Relaxed crystal structures

CSe2 (Cmce), relaxed in HSE06+D3:
{"group": "Cmce", "cell": {"a": 6.464, "b": 5.703, "c": 9.018}, "sites": [["C", "4a", 0, 0, 0], ["Se", "8f", 0, 0.2175, 0.1268]]}

MgH2 (Cmce), relaxed in HSE06+D3:
{"group": "Cmce", "cell": {"a": 2.99, "b": 5.102, "c": 8.104}, "sites": [["Mg", "4a", 0, 0, 0], ["H", "8f", 0, 0.3343, 0.1138]]}

MgH2 (Cmce), relaxed in r2SCAN:
{"group": "Cmce", "cell": {"a": 3.012, "b": 5.195, "c": 9.175}, "sites": [["Mg", "4a", 0, 0, 0], ["H", "8f", 0, 0.3336, 0.1001]]}

CrH2 (R-3m), relaxed in HSE06+D3:
{"group": "R-3m", "cell": {"a": 3.064, "c": 15.83}, "sites": [["Cr", "3a", 0, 0, 0], ["Cr", "3b", 0, 0, 0.5], ["H", "6c", 0, 0, 0.1189], ["H", "6c", 0, 0, 0.2995]]}

CTe2 (Cmce), relaxed in HSE06+D3:
{"group": "Cmce", "cell": {"a": 6.613, "b": 6.06, "c": 9.09}, "sites": [["C", "4a", 0, 0, 0], ["Te", "8f", 0, 0.2412, 0.1335]]}

BeCl2 (Cmce), relaxed in HSE06+D3:
{"group": "Cmce", "cell": {"a": 3.223, "b": 5.55, "c": 11.473}, "sites": [["Be", "4a", 0, 0, 0], ["Cl", "8f", 0, 0.3326, 0.1085]]}

Al2O (Fmmm), relaxed in HSE06+D3:
{"group": "Fmmm", "cell": {"a": 4.57, "b": 4.653, "c": 9.472}, "sites": [["Al", "8i", 0, 0, 0.1768], ["O", "4a", 0, 0, 0]]}
